Relaxed structures from a DFT study of S on Si's site at the double Shockley stacking fault (6,2) on (0001) in SiC (P63mc); 4H polytype

They can include metastable forms, forms that only their symmetry keeps from distorting, and reference structures, such as a clean host or a free molecule. Many lattices were held, and may come from another functional. Learned potentials proposed many of the starting structures, and made any amorphous part.

A periodic cell with the fault and a point defect at one site (144 C, 1 S and 143 Si atoms), relaxed in r2SCAN:
288
Lattice="9.2277 -5.3276 0 0 10.6552 0 -1.538 0.8879 30.1994" pbc="T T T"
Si 4.618 -2.667 0.007
Si 7.694 -2.667 0.007
Si 0.004 -0.003 0.006
Si 3.08 -0.003 0.006
Si 6.156 -0.003 0.007
Si 1.542 2.661 0.006
Si 4.617 2.661 0.007
Si 7.693 2.661 0.007
Si 0.004 5.325 0.007
Si 3.08 5.325 0.007
Si 6.156 5.325 0.007
Si 1.541 7.989 0.007
C 4.621 -2.669 1.893
C 7.697 -2.668 1.893
C 0.007 -0.004 1.893
C 3.083 -0.004 1.893
C 6.159 -0.004 1.893
C 1.545 2.66 1.893
C 4.621 2.66 1.893
C 7.697 2.66 1.893
C 0.007 5.323 1.893
C 3.083 5.323 1.893
C 6.159 5.323 1.893
C 1.545 7.987 1.893
Si 7.697 -4.444 2.525
Si 3.083 -1.781 2.525
Si 6.159 -1.78 2.525
Si 1.545 0.884 2.525
Si 4.622 0.884 2.525
Si 7.698 0.884 2.525
Si 0.008 3.547 2.525
Si 3.083 3.547 2.525
Si 6.159 3.547 2.525
Si 1.546 6.211 2.525
Si 4.621 6.21 2.525
Si 0.008 8.875 2.525
C 7.699 -4.445 4.418
C 3.085 -1.782 4.416
C 6.161 -1.781 4.417
C 1.547 0.883 4.417
C 4.624 0.883 4.416
C 7.701 0.884 4.418
C 0.01 3.547 4.418
C 3.085 3.546 4.418
C 6.161 3.546 4.418
C 1.548 6.21 4.418
C 4.623 6.208 4.418
C 0.009 8.875 4.418
Si 7.699 -2.669 5.042
Si 0.01 -0.005 5.043
Si 3.087 -0.006 5.041
Si 6.163 -0.004 5.041
Si 1.548 2.658 5.043
Si 4.624 2.658 5.043
Si 7.7 2.659 5.044
Si 0.011 5.323 5.043
Si 3.085 5.321 5.044
Si 6.162 5.321 5.043
Si 1.548 7.986 5.043
Si 4.623 7.984 5.041
C 7.701 -2.67 6.929
C 0.013 -0.006 6.931
C 3.091 -0.008 6.924
C 6.166 -0.004 6.923
C 1.55 2.656 6.931
C 4.625 2.657 6.929
C 7.702 2.66 6.932
C 0.013 5.321 6.931
C 3.086 5.32 6.932
C 6.164 5.32 6.931
C 1.55 7.986 6.929
C 4.625 7.982 6.923
Si 1.556 -0.894 7.561
Si 4.631 -0.897 7.556
Si 7.701 -0.892 7.56
Si 0.011 1.77 7.558
Si 3.09 1.764 7.561
Si 6.163 1.77 7.562
Si 1.548 4.43 7.564
Si 4.625 4.432 7.563
Si 7.703 4.436 7.564
Si 0.012 7.098 7.562
Si 3.087 7.097 7.562
Si 6.161 7.097 7.56
C 4.636 -0.9 9.432
C 1.559 -0.893 9.452
C 7.703 -0.892 9.45
C 0.01 1.771 9.458
C 3.091 1.761 9.452
C 6.164 1.773 9.454
C 1.546 4.425 9.468
C 4.625 4.433 9.454
C 7.706 4.44 9.468
C 0.012 7.098 9.454
C 3.085 7.095 9.454
C 6.162 7.095 9.45
Si 4.625 -2.667 10.079
Si 7.69 -2.663 10.077
Si 0.032 -0.004 10.055
Si 3.105 -0.016 10.11
Si 6.161 -0.008 10.079
Si 1.558 2.638 10.056
Si 4.623 2.655 10.08
Si 7.702 2.66 10.079
Si 0.005 5.324 10.083
Si 3.086 5.32 10.079
Si 6.158 5.325 10.083
Si 1.55 7.989 10.08
C 3.169 -0.054 11.929
C 7.674 -2.655 11.959
C 6.176 0.008 11.965
C 1.51 2.697 11.971
C 4.623 2.653 11.965
C 7.701 2.681 11.966
C 0 5.34 11.969
C 3.067 5.309 11.966
C 6.141 5.321 11.969
C 1.552 7.989 11.965
C 4.619 7.966 11.965
C -0.043 10.662 11.971
Si 7.647 -4.413 12.611
Si 3.092 -1.751 12.572
Si 6.138 -1.768 12.584
Si 4.6 0.861 12.571
Si 7.694 0.897 12.592
Si 3.107 3.54 12.598
Si 6.154 3.55 12.593
Si -0.045 3.575 12.611
Si 1.541 6.215 12.593
Si 4.608 6.207 12.591
Si 0.026 8.858 12.598
S 1.103 1.139 12.772
C 6.144 -1.772 14.478
C 1.504 0.907 14.512
C 4.615 0.888 14.471
C 7.686 0.898 14.48
C 3.068 3.549 14.477
C -0.014 3.573 14.491
C 6.147 3.552 14.479
C 1.534 6.219 14.479
C 4.603 6.214 14.48
C 7.664 6.217 14.491
C -0.002 8.886 14.477
C 3.076 8.878 14.471
Si 4.605 -0.883 15.101
Si 7.674 -0.874 15.112
Si -0.052 1.805 15.116
Si 3.1 1.78 15.094
Si 6.146 1.778 15.101
Si 1.528 4.448 15.109
Si 4.611 4.443 15.106
Si 7.677 4.443 15.109
Si -0.005 7.104 15.106
Si 3.071 7.107 15.101
Si 6.131 7.109 15.112
Si 1.546 9.743 15.094
C 1.527 -0.873 16.98
C 4.604 -0.883 16.992
C 7.676 -0.88 16.998
C -0.022 1.787 17.002
C 3.057 1.777 16.98
C 6.141 1.78 16.991
C 1.53 4.445 16.993
C 4.604 4.443 16.992
C 7.681 4.443 16.993
C -0.009 7.109 16.992
C 3.066 7.109 16.991
C 6.138 7.11 16.998
Si 4.602 -2.657 17.622
Si 7.672 -2.654 17.628
Si -0.014 0.009 17.617
Si 3.067 0.004 17.614
Si 6.139 0.006 17.622
Si 1.523 2.67 17.617
Si 4.602 2.668 17.615
Si 7.679 2.667 17.619
Si -0.01 5.333 17.619
Si 3.067 5.334 17.619
Si 6.142 5.333 17.619
Si 1.528 7.998 17.615
C 7.677 -2.658 19.512
C -0.009 0.004 19.504
C 3.065 0.005 19.502
C 6.141 0.005 19.508
C 1.529 2.668 19.505
C 4.602 2.667 19.502
C 7.68 2.667 19.506
C -0.009 5.332 19.506
C 3.067 5.332 19.506
C 6.142 5.331 19.506
C 1.529 7.999 19.502
C 4.603 7.996 19.508
Si 7.68 -4.435 20.133
Si 3.066 -1.771 20.132
Si 6.141 -1.771 20.136
Si 1.528 0.892 20.131
Si 4.604 0.892 20.132
Si 7.68 0.892 20.133
Si -0.009 3.556 20.133
Si 3.066 3.556 20.132
Si 6.142 3.555 20.131
Si 1.529 6.221 20.131
Si 4.605 6.22 20.133
Si -0.01 8.884 20.131
C 3.068 -1.772 22.019
C 6.143 -1.772 22.022
C 1.531 0.891 22.018
C 4.606 0.891 22.019
C 7.683 0.891 22.02
C -0.007 3.555 22.02
C 3.069 3.555 22.018
C 6.144 3.554 22.018
C 1.531 6.22 22.018
C 4.607 6.219 22.02
C 7.682 6.218 22.02
C -0.007 8.882 22.018
Si 4.606 -0.885 22.652
Si 7.683 -0.885 22.652
Si -0.007 1.778 22.651
Si 3.069 1.779 22.651
Si 6.145 1.778 22.651
Si 1.531 4.443 22.65
Si 4.607 4.442 22.651
Si 7.683 4.442 22.65
Si -0.007 7.106 22.651
Si 3.069 7.107 22.651
Si 6.145 7.106 22.652
Si 1.531 9.77 22.651
C 6.148 -3.551 24.544
C 4.609 -0.886 24.544
C 7.686 -0.887 24.544
C -0.004 1.777 24.544
C 3.072 1.777 24.544
C 6.148 1.777 24.544
C 1.534 4.441 24.543
C 4.61 4.441 24.544
C 7.686 4.441 24.543
C -0.004 7.105 24.544
C 3.072 7.105 24.544
C 1.534 9.769 24.544
Si 6.148 -1.775 25.169
Si 1.535 0.889 25.169
Si 4.61 0.889 25.169
Si 7.686 0.889 25.169
Si -0.003 3.553 25.169
Si 3.073 3.553 25.169
Si 6.148 3.553 25.169
Si 1.535 6.217 25.169
Si 4.61 6.216 25.169
Si 7.686 6.216 25.169
Si -0.003 8.88 25.169
Si 3.072 8.88 25.169
C 7.689 -4.44 27.056
C 3.075 -1.776 27.056
C 6.151 -1.776 27.056
C 1.537 0.887 27.056
C 4.613 0.888 27.056
C 7.689 0.887 27.056
C -0.001 3.551 27.056
C 3.075 3.551 27.056
C 6.151 3.551 27.056
C 1.537 6.215 27.056
C 4.613 6.215 27.056
C -0.001 8.879 27.056
Si 4.614 -2.665 27.688
Si 7.69 -2.665 27.688
Si 0 -0.001 27.688
Si 3.076 -0.001 27.688
Si 6.152 -0.001 27.688
Si 1.538 2.663 27.688
Si 4.614 2.663 27.688
Si 7.69 2.663 27.688
Si 0 5.327 27.688
Si 3.076 5.327 27.688
Si 6.152 5.327 27.688
Si 1.538 7.991 27.688
C 4.617 -2.666 29.581
C 7.693 -2.666 29.581
C 0.003 -0.002 29.581
C 3.079 -0.002 29.581
C 6.155 -0.003 29.581
C 1.541 2.661 29.581
C 4.617 2.661 29.581
C 7.693 2.661 29.581
C 0.003 5.325 29.581
C 3.079 5.325 29.581
C 6.155 5.325 29.581
C 1.541 7.989 29.581

A periodic cell with the fault and a point defect at one site (144 C, 1 S and 143 Si atoms), relaxed in r2SCAN:
288
Lattice="9.2277 -5.3276 0 0 10.6552 0 -1.538 0.8879 30.1994" pbc="T T T"
Si 4.615 -2.664 0.015
Si 7.691 -2.665 0.016
Si 0.001 -0.001 0.015
Si 3.077 -0.001 0.015
Si 6.153 -0.001 0.015
Si 1.539 2.663 0.015
Si 4.614 2.663 0.015
Si 7.69 2.663 0.016
Si 0.001 5.327 0.016
Si 3.077 5.328 0.016
Si 6.153 5.327 0.016
Si 1.538 7.991 0.015
C 4.615 -2.665 1.901
C 7.691 -2.665 1.902
C 0.001 -0.001 1.901
C 3.077 -0.001 1.901
C 6.153 -0.001 1.901
C 1.539 2.663 1.901
C 4.615 2.663 1.901
C 7.691 2.663 1.902
C 0.001 5.327 1.902
C 3.077 5.327 1.902
C 6.153 5.327 1.902
C 1.539 7.99 1.901
Si 7.691 -4.441 2.531
Si 3.077 -1.777 2.53
Si 6.153 -1.777 2.531
Si 1.539 0.887 2.53
Si 4.615 0.887 2.53
Si 7.691 0.887 2.531
Si 0.001 3.551 2.531
Si 3.077 3.551 2.531
Si 6.153 3.551 2.531
Si 1.539 6.215 2.531
Si 4.615 6.215 2.531
Si 0.001 8.878 2.531
C 7.691 -4.441 4.423
C 3.077 -1.777 4.423
C 6.153 -1.777 4.423
C 1.539 0.887 4.423
C 4.615 0.887 4.423
C 7.691 0.887 4.423
C 0.001 3.551 4.423
C 3.077 3.551 4.423
C 6.153 3.551 4.423
C 1.539 6.215 4.423
C 4.615 6.215 4.423
C 0.001 8.879 4.423
Si 4.615 -2.665 5.045
Si 7.691 -2.665 5.045
Si 0.001 -0.001 5.045
Si 3.077 -0.001 5.045
Si 6.153 -0.001 5.045
Si 1.539 2.663 5.045
Si 4.615 2.663 5.045
Si 7.69 2.663 5.045
Si 0.001 5.327 5.045
Si 3.077 5.327 5.045
Si 6.153 5.327 5.045
Si 1.539 7.991 5.045
C 4.614 -2.664 6.931
C 7.69 -2.664 6.931
C 0 0 6.931
C 3.076 0 6.931
C 6.152 0 6.931
C 1.538 2.664 6.931
C 4.614 2.663 6.931
C 7.69 2.663 6.931
C 0 5.327 6.931
C 3.076 5.327 6.931
C 6.152 5.327 6.931
C 1.538 7.991 6.931
Si 6.152 -3.552 7.56
Si 1.538 -0.888 7.56
Si 4.614 -0.888 7.56
Si 7.69 -0.888 7.56
Si 0 1.775 7.56
Si 3.076 1.775 7.56
Si 6.152 1.775 7.56
Si 1.538 4.439 7.56
Si 4.614 4.439 7.56
Si 7.69 4.439 7.56
Si 0 7.103 7.56
Si 3.076 7.103 7.56
C 6.152 -3.552 9.452
C 1.538 -0.888 9.452
C 4.614 -0.888 9.453
C 7.69 -0.888 9.452
C 0 1.776 9.452
C 3.076 1.775 9.452
C 6.151 1.775 9.452
C 1.538 4.44 9.453
C 4.613 4.439 9.452
C 7.689 4.439 9.453
C 0 7.104 9.452
C 3.076 7.103 9.452
Si 4.614 -2.665 10.075
Si 7.69 -2.664 10.074
Si 0 0 10.075
Si 3.076 0 10.074
Si 6.152 0 10.075
Si 1.538 2.664 10.074
Si 4.613 2.663 10.074
Si 7.689 2.663 10.075
Si 0 5.328 10.075
Si 3.076 5.328 10.075
Si 6.151 5.327 10.075
Si 1.538 7.992 10.074
C 4.615 -2.665 11.962
C 7.691 -2.664 11.96
C -0.001 0 11.962
C 3.076 0 11.961
C 6.153 -0.001 11.962
C 1.538 2.664 11.962
C 4.613 2.663 11.961
C 7.688 2.663 11.962
C 0 5.329 11.962
C 3.076 5.329 11.962
C 6.151 5.327 11.962
C 1.538 7.992 11.961
Si 3.077 -1.777 12.585
Si 6.154 -1.777 12.586
Si 1.538 0.888 12.585
Si 4.615 0.887 12.585
Si 7.69 0.888 12.589
Si 0 3.553 12.585
Si 3.076 3.553 12.585
Si 6.15 3.551 12.586
Si 1.538 6.218 12.586
Si 4.614 6.215 12.589
Si 7.688 6.215 12.585
Si -0.001 8.878 12.585
C 3.079 -1.778 14.472
C 6.156 -1.778 14.473
C 1.538 0.888 14.473
C 4.617 0.886 14.472
C 7.69 0.888 14.479
C 6.149 3.549 14.473
C 0.001 3.555 14.472
C 3.076 3.555 14.472
C 1.539 6.22 14.473
C 4.614 6.215 14.479
C 7.687 6.214 14.472
C -0.002 8.878 14.472
Si 6.153 -3.552 15.103
Si 4.619 -0.891 15.093
Si 7.69 -0.888 15.103
Si -0.005 1.779 15.088
Si 3.082 1.779 15.089
Si 6.152 1.776 15.104
Si 1.538 4.445 15.093
Si 4.614 4.439 15.103
Si 7.685 4.437 15.093
Si 0.001 7.104 15.104
Si 3.076 7.104 15.104
Si 1.538 9.761 15.088
C 6.151 -3.551 16.996
C 4.619 -0.891 16.977
C 7.689 -0.887 16.995
C -0.011 1.782 16.973
C 3.088 1.782 16.973
C 6.155 1.777 16.996
C 1.539 4.445 16.977
C 4.616 4.441 16.995
C 7.686 4.437 16.977
C 0.001 7.101 16.996
C 3.077 7.101 16.996
C 1.539 9.754 16.973
Si 4.611 -2.662 17.617
Si 7.687 -2.662 17.616
Si 0.004 0.002 17.566
Si 3.074 0.002 17.567
Si 6.149 0.002 17.617
Si 1.538 2.66 17.566
Si 4.618 2.666 17.616
Si 7.694 2.666 17.618
Si 0.001 5.323 17.617
Si 3.076 5.324 17.617
Si 6.156 5.329 17.617
Si 1.539 7.987 17.616
C 4.605 -2.653 19.509
C 7.691 -2.664 19.513
C 3.094 -0.01 19.466
C 6.138 0.002 19.509
C 1.538 2.684 19.465
C 4.614 2.663 19.513
C 7.699 2.675 19.509
C 0.006 5.315 19.509
C 3.071 5.314 19.509
C 6.166 5.33 19.509
C 1.538 7.992 19.513
C -0.018 10.646 19.465
S 1.538 0.888 19.602
Si 6.146 -1.772 20.149
Si 7.69 0.888 20.144
Si 6.158 3.555 20.149
Si 1.538 6.208 20.149
Si 4.614 6.216 20.144
Si 7.684 -4.422 20.172
Si 4.62 0.905 20.171
Si -0.018 3.549 20.171
Si 3.094 3.548 20.171
Si 0.012 8.866 20.171
Si 3.064 8.865 20.171
C 7.695 -4.437 22.039
C 3.07 -1.773 22.039
C 6.149 -1.775 22.031
C 4.608 0.891 22.039
C 7.689 0.888 22.028
C 0 3.546 22.039
C 3.076 3.546 22.039
C 6.154 3.553 22.031
C 1.538 6.213 22.031
C 4.614 6.216 22.028
C 0.005 8.882 22.039
C 1.537 0.888 22.152
Si 6.154 -3.551 22.669
Si 1.538 -0.852 22.677
Si 4.609 -0.885 22.669
Si 7.69 -0.89 22.669
Si 0.03 1.758 22.677
Si 3.045 1.758 22.677
Si 6.149 1.777 22.669
Si 1.538 4.434 22.669
Si 4.613 4.437 22.669
Si 7.695 4.442 22.669
Si 0.002 7.105 22.669
Si 3.074 7.105 22.669
C 6.149 -3.551 24.558
C 4.611 -0.886 24.559
C 7.687 -0.886 24.558
C -0.015 1.784 24.577
C 3.09 1.784 24.577
C 6.155 1.777 24.558
C 1.538 4.437 24.559
C 4.616 4.442 24.558
C 7.692 4.441 24.559
C -0.001 7.1 24.558
C 3.077 7.1 24.558
C 1.538 9.751 24.577
Si 7.69 -4.435 25.189
Si 6.15 -1.774 25.183
Si 1.538 0.888 25.17
Si 4.614 0.892 25.188
Si 7.69 0.888 25.183
Si -0.004 3.55 25.188
Si 3.08 3.55 25.188
Si 6.154 3.553 25.183
Si 1.538 6.213 25.183
Si 4.614 6.216 25.183
Si 0.004 8.877 25.188
Si 3.072 8.877 25.188
C 3.08 -1.778 27.073
C 6.153 -1.777 27.069
C 1.539 0.887 27.067
C 4.618 0.886 27.073
C 7.69 0.887 27.069
C 0.001 3.555 27.073
C 3.077 3.555 27.073
C 6.152 3.551 27.069
C 1.539 6.216 27.069
C 4.614 6.215 27.069
C 7.687 6.213 27.073
C -0.002 8.877 27.073
Si 4.616 -2.665 27.701
Si 7.691 -2.665 27.7
Si 0.002 0 27.699
Si 3.076 0 27.699
Si 6.153 -0.001 27.701
Si 1.539 2.662 27.699
Si 4.614 2.663 27.7
Si 7.689 2.663 27.701
Si 0.001 5.328 27.701
Si 3.076 5.328 27.701
Si 6.152 5.326 27.701
Si 1.539 7.992 27.7
C 4.616 -2.665 29.593
C 7.691 -2.665 29.592
C 0.001 -0.001 29.592
C 3.077 -0.001 29.592
C 6.154 -0.002 29.593
C 1.539 2.663 29.592
C 4.615 2.663 29.592
C 7.689 2.663 29.593
C 0.001 5.328 29.593
C 3.077 5.328 29.593
C 6.151 5.326 29.593
C 1.539 7.991 29.592

A periodic cell with the fault and a point defect at one site (144 C, 1 S and 143 Si atoms), relaxed in r2SCAN:
288
Lattice="9.2277 -5.3276 0 0 10.6552 0 -1.538 0.8879 30.1994" pbc="T T T"
Si 7.69 -2.669 0.007
Si 3.076 -0.005 0.007
Si 6.152 -0.005 0.007
Si 1.538 2.659 0.007
Si 4.614 2.659 0.007
Si 7.69 2.659 0.007
Si 0 5.322 0.007
Si 3.076 5.322 0.007
Si 6.152 5.322 0.007
Si 1.538 7.986 0.007
Si 4.614 7.986 0.007
Si 0 10.651 0.007
C 7.691 -2.666 1.893
C 3.076 -0.002 1.893
C 6.152 -0.002 1.893
C 1.538 2.662 1.893
C 4.614 2.661 1.893
C 7.69 2.662 1.893
C 0 5.325 1.893
C 3.077 5.325 1.893
C 6.152 5.325 1.893
C 1.539 7.989 1.893
C 4.615 7.989 1.893
C 0.001 10.653 1.893
Si 6.152 -1.777 2.526
Si 1.538 0.886 2.525
Si 4.614 0.886 2.526
Si 7.69 0.886 2.526
Si 3.076 3.55 2.526
Si 6.152 3.55 2.526
Si 0.001 3.55 2.526
Si 1.539 6.214 2.525
Si 4.614 6.214 2.525
Si 7.69 6.214 2.525
Si 0 8.878 2.525
Si 3.077 8.878 2.526
C 7.69 -4.439 4.417
C 3.076 -1.775 4.418
C 6.152 -1.775 4.417
C 1.538 0.889 4.417
C 4.614 0.889 4.418
C 7.69 0.889 4.418
C 0 3.553 4.418
C 3.076 3.553 4.418
C 6.152 3.553 4.418
C 1.538 6.217 4.417
C 4.614 6.217 4.417
C 0 8.881 4.417
Si 4.614 -2.662 5.043
Si 7.69 -2.662 5.043
Si 0 0.002 5.043
Si 3.076 0.002 5.043
Si 6.152 0.002 5.043
Si 1.538 2.665 5.043
Si 4.614 2.665 5.043
Si 7.69 2.665 5.043
Si 0 5.329 5.043
Si 3.076 5.329 5.043
Si 6.152 5.329 5.043
Si 1.538 7.993 5.043
C 4.613 -2.659 6.929
C 7.689 -2.659 6.929
C -0.001 0.005 6.929
C 3.075 0.005 6.929
C 6.151 0.005 6.929
C 1.537 2.668 6.929
C 4.613 2.668 6.929
C 7.689 2.668 6.929
C -0.001 5.332 6.929
C 3.075 5.332 6.929
C 6.151 5.332 6.929
C 1.537 7.996 6.928
Si 6.151 -3.547 7.562
Si 1.537 -0.883 7.561
Si 4.613 -0.883 7.561
Si 7.689 -0.883 7.561
Si -0.001 1.781 7.562
Si 3.075 1.781 7.562
Si 6.151 1.781 7.562
Si 1.537 4.445 7.561
Si 4.613 4.444 7.561
Si 7.689 4.445 7.561
Si -0.001 7.109 7.561
Si 3.075 7.108 7.561
C 6.15 -3.545 9.454
C 1.537 -0.88 9.453
C 4.612 -0.881 9.454
C 7.688 -0.881 9.453
C -0.002 1.783 9.454
C 3.075 1.783 9.454
C 6.151 1.783 9.454
C 1.537 4.447 9.453
C 4.613 4.447 9.454
C 7.689 4.447 9.454
C -0.001 7.111 9.453
C 3.075 7.111 9.453
Si 4.613 -2.656 10.08
Si 7.688 -2.656 10.08
Si -0.001 0.008 10.079
Si 3.075 0.008 10.079
Si 6.15 0.007 10.08
Si 1.537 2.672 10.079
Si 4.613 2.671 10.08
Si 7.689 2.671 10.08
Si -0.001 5.335 10.079
Si 3.075 5.335 10.079
Si 6.151 5.335 10.08
Si 1.537 8 10.078
C 4.613 -2.654 11.967
C 7.688 -2.654 11.967
C -0.001 0.01 11.966
C 3.075 0.01 11.966
C 6.15 0.01 11.967
C 1.537 2.674 11.966
C 4.614 2.674 11.967
C 7.689 2.674 11.967
C -0.001 5.338 11.964
C 3.075 5.338 11.964
C 6.151 5.337 11.967
C 1.537 8.003 11.963
Si 7.689 -4.429 12.596
Si 3.075 -1.765 12.593
Si 6.15 -1.765 12.596
Si 1.537 0.899 12.593
Si 4.613 0.898 12.595
Si 7.689 0.897 12.594
Si -0.001 3.563 12.593
Si 3.075 3.563 12.593
Si 6.152 3.562 12.596
Si 1.537 6.228 12.59
Si 4.613 6.225 12.594
Si 0 8.89 12.593
C 7.69 -4.427 14.484
C 3.074 -1.763 14.481
C 6.149 -1.764 14.486
C 1.537 0.901 14.48
C 4.612 0.901 14.483
C 7.688 0.899 14.481
C -0.001 3.566 14.478
C 3.075 3.566 14.478
C 6.153 3.565 14.486
C 1.537 6.233 14.472
C 4.613 6.227 14.481
C 0 8.892 14.482
Si 6.15 -3.541 15.11
Si 1.537 -0.875 15.104
Si 4.61 -0.875 15.111
Si 7.689 -0.876 15.11
Si 0.002 1.793 15.109
Si 3.072 1.793 15.108
Si 6.151 1.787 15.11
Si 1.537 4.459 15.103
Si 4.613 4.452 15.11
Si 7.692 4.453 15.111
Si -0.001 7.115 15.106
Si 3.075 7.115 15.106
C 6.151 -3.541 16.997
C 1.537 -0.876 16.999
C 4.605 -0.875 17.009
C 7.686 -0.877 16.997
C 0.004 1.795 16.995
C 3.07 1.796 16.994
C 6.15 1.787 16.997
C 1.537 4.464 16.973
C 4.615 4.451 16.997
C 7.698 4.453 17.009
C -0.003 7.116 16.992
C 3.077 7.116 16.992
Si 4.611 -2.658 17.626
Si 7.692 -2.654 17.624
Si 0.01 0.03 17.6
Si 3.064 0.03 17.598
Si 6.148 0.012 17.623
Si 4.609 2.674 17.624
Si 7.69 2.67 17.626
Si 0.002 5.338 17.622
Si 3.072 5.338 17.622
Si 6.153 5.339 17.623
Si 1.537 7.991 17.619
Si 1.537 2.695 17.651
C 7.693 -2.651 19.51
C 3.091 -0.041 19.515
C 6.13 0.001 19.51
C 4.608 2.677 19.51
C 7.678 2.657 19.513
C 1.537 2.772 19.47
C -0.021 5.345 19.509
C 3.094 5.345 19.509
C 6.171 5.328 19.51
C 1.537 7.973 19.503
C 4.623 7.985 19.513
C -0.017 10.614 19.515
Si 7.683 -4.407 20.14
Si 6.151 -1.774 20.135
Si 4.619 0.921 20.14
Si 7.679 0.886 20.134
Si 0.029 3.553 20.112
Si 3.044 3.553 20.113
Si 6.15 3.554 20.135
Si 1.537 6.2 20.126
Si 4.623 6.214 20.134
Si 0.002 8.829 20.153
Si 3.072 8.829 20.153
S 1.537 0.383 20.312
C 6.15 -1.781 22.022
C 4.607 0.882 22.019
C 7.681 0.878 22.022
C 6.15 3.546 22.022
C -0.002 3.552 22.012
C 3.075 3.551 22.013
C 1.536 6.206 22.02
C 4.619 6.206 22.022
C 7.693 6.209 22.019
C -0.012 8.856 22.034
C 3.085 8.856 22.034
C 1.536 0.847 22.051
Si 7.688 -0.896 22.647
Si -0.018 1.793 22.639
Si 3.09 1.793 22.639
Si 1.536 4.43 22.646
Si 4.612 4.432 22.647
Si 4.614 -0.901 22.656
Si 6.152 1.771 22.653
Si 7.687 4.426 22.656
Si -0.007 7.082 22.658
Si 3.08 7.082 22.658
Si 6.149 7.099 22.653
Si 1.537 9.707 22.667
C 4.613 -0.899 24.547
C 7.69 -0.9 24.543
C 0.007 1.76 24.531
C 3.068 1.76 24.531
C 6.149 1.765 24.545
C 1.537 4.43 24.543
C 4.613 4.428 24.543
C 7.689 4.429 24.547
C -0.002 7.088 24.55
C 3.076 7.088 24.55
C 6.153 7.093 24.545
C 1.537 9.743 24.555
Si 6.153 -1.786 25.171
Si 1.537 0.868 25.167
Si 4.612 0.876 25.167
Si 7.688 0.874 25.171
Si 0.002 3.542 25.165
Si 3.072 3.542 25.165
Si 6.15 3.541 25.17
Si 1.537 6.202 25.173
Si 4.615 6.202 25.171
Si 7.691 6.204 25.167
Si -0.003 8.863 25.176
Si 3.077 8.863 25.176
C 6.152 -1.785 27.057
C 1.538 0.878 27.053
C 4.611 0.88 27.054
C 7.688 0.878 27.057
C 0 3.541 27.052
C 3.075 3.541 27.053
C 6.152 3.543 27.056
C 1.538 6.206 27.058
C 4.615 6.206 27.057
C 7.692 6.208 27.054
C -0.002 8.869 27.06
C 3.077 8.869 27.06
Si 7.69 -2.672 27.688
Si 3.076 -0.009 27.689
Si 6.15 -0.008 27.688
Si 1.538 2.654 27.687
Si 4.613 2.656 27.688
Si 7.688 2.654 27.691
Si -0.001 5.318 27.688
Si 3.076 5.318 27.688
Si 6.153 5.319 27.688
Si 1.538 7.982 27.691
Si 4.615 7.982 27.691
Si 0 10.646 27.689
C 7.69 -2.669 29.58
C 3.076 -0.005 29.581
C 6.151 -0.005 29.581
C 1.538 2.658 29.58
C 4.614 2.659 29.58
C 7.689 2.658 29.582
C 0 5.322 29.58
C 3.076 5.321 29.581
C 6.153 5.322 29.581
C 1.538 7.986 29.582
C 4.615 7.985 29.582
C 0 10.65 29.581
